Relaxed structures: Fm-3m CdF2(111) on P63mc MgTe(10-10)

8 cells of CdF2(111) on 3 of MgTe(10-10), with [10-1] along [0001]; the film is strained by +3.7% and −2.2% in the plane and −0.7% along its normal. The learned potential PET-MAD placed the film on the substrate, for up to three pairs of terminations. DFT then relaxed up to 6 Å on each side of the interface, with the rest of the substrate held and the rest of the film rigid, and the same atoms of each slab alone.

The interface (48 Cd, 96 F, 30 Mg and 30 Te atoms), relaxed in r2SCAN+rVV10:
204
Lattice="0 7.4361 0 -13.6631 0 0 0 0 50.4" pbc="T T F"
Te -9.111 4.424 6.969
Te -4.556 4.424 6.969
Te -0.002 4.424 6.969
Mg -13.662 6.939 7.829
Mg -9.107 6.939 7.829
Mg -4.553 6.939 7.829
Mg -11.387 3.749 8.392
Mg -6.833 3.749 8.392
Mg -2.278 3.749 8.392
Te -11.383 0.881 8.527
Te -6.829 0.881 8.527
Te -2.275 0.881 8.527
Te -11.386 4.636 11.097
Te -6.832 4.636 11.097
Te -2.277 4.636 11.097
Mg -11.387 7.42 11.188
Mg -6.833 7.42 11.188
Mg -2.279 7.42 11.188
Te -9.109 0.947 12.441
Te -4.554 0.947 12.441
Te 0 0.947 12.441
Mg -9.109 3.738 12.441
Mg -4.554 3.738 12.441
Mg 0 3.738 12.441
Mg -9.109 0.02 15.071
Mg -4.554 0.02 15.071
Mg 0 0.02 15.071
Te -9.109 4.665 15.071
Te -4.554 4.665 15.071
Te 0 4.665 15.071
Te -11.386 0.947 16.386
Te -6.832 0.947 16.386
Te -2.277 0.947 16.386
Mg -11.386 3.738 16.386
Mg -6.832 3.738 16.386
Mg -2.277 3.738 16.386
Mg -11.386 0.02 19.015
Mg -6.832 0.02 19.015
Mg -2.277 0.02 19.015
Te -11.386 4.665 19.015
Te -6.832 4.665 19.015
Te -2.277 4.665 19.015
Mg -0.015 3.674 20.229
Te 0.001 0.906 20.293
Te -9.079 0.937 20.43
Mg -9.105 3.75 20.352
Mg -4.544 3.75 20.357
Te -4.575 0.94 20.45
Te -0.374 4.583 22.736
Mg -0.082 7.316 22.902
Te -9.171 4.674 23.013
Te -4.639 4.717 23.003
Mg -9.172 0.035 23.098
Mg -4.457 0.069 23.133
Mg -11.7 3.753 23.939
Te -11.518 0.983 24.156
Mg -6.879 3.835 24.298
Te -2.174 0.856 24.443
Mg -2.493 3.687 24.563
Te -6.868 0.947 24.951
F -12.095 4.699 25.453
F -1.325 4.46 25.883
F -3.785 3.178 26.001
F -6.92 4.545 26.069
F -10.171 2.812 26.624
F -3.604 6.404 26.61
F -10.217 6.556 26.724
Cd -4.62 0.945 27.019
F -0.112 0.884 27.009
Cd -11.518 0.967 27.001
Cd -1.366 6.492 27.103
Cd -8.051 6.525 27.156
Cd -8.036 2.774 27.253
Cd -4.689 4.663 27.341
Cd -1.157 2.792 27.368
Cd -11.22 4.676 27.395
F -5.828 2.739 27.873
F -5.944 6.514 27.865
F -8.891 0.932 28.045
F -2.628 1.2 27.951
F -12.661 3.017 27.985
F -8.94 4.664 28.019
F -12.915 6.05 27.973
F -2.469 4.501 28.139
F -11.461 0.879 29.262
F -1.364 6.59 29.433
F -4.72 0.895 29.456
F -7.985 2.815 29.587
F -11.307 4.642 29.648
F -4.735 4.653 29.557
F -8.006 6.484 29.599
F -1.161 2.742 29.654
Cd -12.608 6.509 30.2
Cd -9.162 0.911 30.289
Cd -2.413 0.938 30.273
Cd -12.558 2.758 30.273
Cd -5.771 2.757 30.305
Cd -2.319 4.67 30.338
Cd -5.799 6.521 30.302
Cd -9.126 4.654 30.351
F 0.001 0.884 31.04
F -10.332 2.704 31.042
F -3.518 2.789 31.036
F -0.057 4.691 31.016
F -6.906 0.932 31.086
F -6.891 4.637 31.104
F -3.519 6.506 31.063
F -10.34 6.568 31.055
F -9.112 0.925 32.595
F -2.28 0.925 32.595
F -12.528 2.784 32.595
F -5.696 2.784 32.595
F -9.112 4.643 32.595
F -2.28 4.643 32.595
F -12.528 6.502 32.595
F -5.696 6.502 32.595
Cd -6.847 0.925 33.365
Cd -0.015 0.925 33.365
Cd -10.263 2.784 33.365
Cd -3.431 2.784 33.365
Cd -6.847 4.643 33.365
Cd -0.015 4.643 33.365
Cd -10.263 6.502 33.365
Cd -3.431 6.502 33.365
F -11.412 0.924 34.136
F -4.581 0.924 34.136
F -7.996 2.783 34.136
F -1.165 2.783 34.136
F -11.412 4.642 34.136
F -4.581 4.642 34.136
F -7.996 6.501 34.136
F -1.165 6.501 34.136
F -6.835 0.925 35.68
F -0.003 0.925 35.68
F -10.251 2.784 35.68
F -3.419 2.784 35.68
F -6.835 4.643 35.68
F -0.003 4.643 35.68
F -10.251 6.502 35.68
F -3.419 6.502 35.68
Cd -11.401 0.925 36.45
Cd -4.57 0.925 36.45
Cd -7.986 2.784 36.45
Cd -1.154 2.784 36.45
Cd -11.401 4.643 36.45
Cd -4.57 4.643 36.45
Cd -7.986 6.502 36.45
Cd -1.154 6.502 36.45
F -9.135 0.924 37.221
F -2.304 0.924 37.221
F -12.551 2.783 37.221
F -5.719 2.783 37.221
F -9.135 4.642 37.221
F -2.304 4.642 37.221
F -12.551 6.501 37.221
F -5.719 6.501 37.221
F -11.347 0.924 38.754
F -4.516 0.924 38.754
F -7.931 2.783 38.754
F -1.1 2.783 38.754
F -11.347 4.642 38.754
F -4.516 4.642 38.754
F -7.931 6.501 38.754
F -1.1 6.501 38.754
Cd -9.064 0.924 39.526
Cd -2.233 0.924 39.526
Cd -12.48 2.784 39.526
Cd -5.649 2.784 39.526
Cd -9.064 4.643 39.526
Cd -2.233 4.643 39.526
Cd -12.48 6.502 39.526
Cd -5.649 6.502 39.526
F -13.617 0.925 40.279
F -6.785 0.925 40.279
F -10.201 2.784 40.279
F -3.369 2.784 40.279
F -13.617 4.643 40.279
F -6.785 4.643 40.279
F -10.201 6.502 40.279
F -3.369 6.502 40.279
F -9.001 0.929 41.822
F -2.17 0.929 41.822
F -12.417 2.788 41.822
F -5.585 2.788 41.822
F -9.001 4.648 41.822
F -2.17 4.648 41.822
F -12.417 6.506 41.822
F -5.585 6.506 41.822
Cd -13.556 0.929 42.604
Cd -6.725 0.929 42.604
Cd -10.14 2.788 42.604
Cd -3.309 2.788 42.604
Cd -13.556 4.646 42.604
Cd -6.725 4.646 42.604
Cd -10.14 6.506 42.604
Cd -3.309 6.506 42.604
F -11.232 0.928 43.374
F -4.401 0.928 43.374
F -7.816 2.787 43.374
F -0.985 2.787 43.374
F -11.232 4.646 43.374
F -4.401 4.646 43.374
F -7.816 6.505 43.374
F -0.985 6.505 43.374

The strained slab of Fm-3m CdF2(111) alone (48 Cd and 96 F atoms), relaxed in r2SCAN+rVV10:
144
Lattice="0 7.4361 0 -13.6631 0 0 0 0 30.24" pbc="T T F"
F -7.089 0.929 6.665
F -0.256 0.929 6.667
F -10.505 2.789 6.667
F -3.672 2.788 6.667
F -7.089 4.646 6.666
F -0.256 4.647 6.667
F -10.504 6.506 6.667
F -3.673 6.506 6.665
Cd -11.59 0.929 7.438
Cd -4.76 0.929 7.438
Cd -8.176 2.788 7.438
Cd -1.343 2.788 7.439
Cd -11.591 4.648 7.438
Cd -4.76 4.647 7.438
Cd -8.174 6.506 7.438
Cd -1.344 6.506 7.439
F -9.321 0.928 8.197
F -2.49 0.929 8.198
F -12.736 2.788 8.197
F -5.907 2.788 8.198
F -9.32 4.648 8.197
F -2.49 4.646 8.197
F -12.737 6.506 8.198
F -5.905 6.506 8.198
F -11.536 0.929 9.745
F -4.704 0.928 9.745
F -8.121 2.788 9.745
F -1.289 2.788 9.746
F -11.536 4.646 9.745
F -4.705 4.646 9.745
F -8.12 6.506 9.745
F -1.288 6.506 9.746
Cd -9.258 0.929 10.507
Cd -2.426 0.928 10.508
Cd -12.674 2.787 10.507
Cd -5.842 2.787 10.507
Cd -9.258 4.647 10.507
Cd -2.426 4.647 10.507
Cd -12.673 6.505 10.507
Cd -5.843 6.505 10.507
F -6.981 0.928 11.271
F -0.148 0.928 11.271
F -10.396 2.788 11.27
F -3.563 2.788 11.271
F -6.98 4.646 11.271
F -0.148 4.646 11.27
F -10.396 6.506 11.271
F -3.565 6.506 11.271
F -9.19 0.928 12.807
F -2.359 0.928 12.807
F -12.606 2.787 12.807
F -5.775 2.787 12.807
F -9.19 4.646 12.807
F -2.359 4.646 12.807
F -12.606 6.505 12.807
F -5.775 6.505 12.807
Cd -6.925 0.928 13.578
Cd -0.094 0.928 13.578
Cd -10.341 2.787 13.578
Cd -3.51 2.787 13.578
Cd -6.925 4.646 13.578
Cd -0.094 4.646 13.578
Cd -10.341 6.505 13.578
Cd -3.51 6.505 13.578
F -11.491 0.928 14.348
F -4.659 0.928 14.348
F -8.075 2.787 14.348
F -1.243 2.787 14.348
F -11.491 4.646 14.348
F -4.659 4.646 14.348
F -8.075 6.505 14.348
F -1.243 6.505 14.348
F -6.913 0.928 15.892
F -0.082 0.928 15.892
F -10.329 2.787 15.892
F -3.497 2.787 15.892
F -6.913 4.646 15.892
F -0.082 4.646 15.892
F -10.329 6.505 15.892
F -3.497 6.505 15.892
Cd -11.48 0.928 16.663
Cd -4.648 0.928 16.663
Cd -8.064 2.787 16.663
Cd -1.232 2.787 16.663
Cd -11.48 4.646 16.663
Cd -4.648 4.646 16.663
Cd -8.064 6.505 16.663
Cd -1.232 6.505 16.663
F -9.213 0.928 17.433
F -2.382 0.928 17.433
F -12.629 2.787 17.433
F -5.798 2.787 17.433
F -9.213 4.646 17.433
F -2.382 4.646 17.433
F -12.629 6.505 17.433
F -5.798 6.505 17.433
F -11.425 0.927 18.966
F -4.594 0.927 18.966
F -8.01 2.786 18.966
F -1.178 2.786 18.966
F -11.425 4.645 18.966
F -4.594 4.645 18.966
F -8.01 6.504 18.966
F -1.178 6.504 18.966
Cd -9.143 0.928 19.739
Cd -2.311 0.928 19.739
Cd -12.559 2.787 19.739
Cd -5.727 2.787 19.739
Cd -9.143 4.646 19.739
Cd -2.311 4.646 19.739
Cd -12.559 6.505 19.739
Cd -5.727 6.505 19.739
F -6.864 0.928 20.491
F -0.032 0.928 20.491
F -10.279 2.787 20.491
F -3.448 2.787 20.491
F -6.864 4.646 20.491
F -0.032 4.646 20.491
F -10.279 6.505 20.491
F -3.448 6.505 20.491
F -9.079 0.933 22.034
F -2.248 0.933 22.034
F -12.495 2.792 22.034
F -5.664 2.792 22.034
F -9.079 4.651 22.034
F -2.248 4.651 22.034
F -12.495 6.51 22.034
F -5.664 6.51 22.034
Cd -13.635 0.932 22.816
Cd -6.803 0.932 22.816
Cd -10.219 2.791 22.816
Cd -3.387 2.791 22.816
Cd -13.635 4.65 22.816
Cd -6.803 4.65 22.816
Cd -10.219 6.509 22.816
Cd -3.387 6.509 22.816
F -11.31 0.931 23.587
F -4.479 0.931 23.587
F -7.895 2.79 23.587
F -1.063 2.79 23.587
F -11.31 4.649 23.587
F -4.479 4.649 23.587
F -7.895 6.508 23.587
F -1.063 6.508 23.587
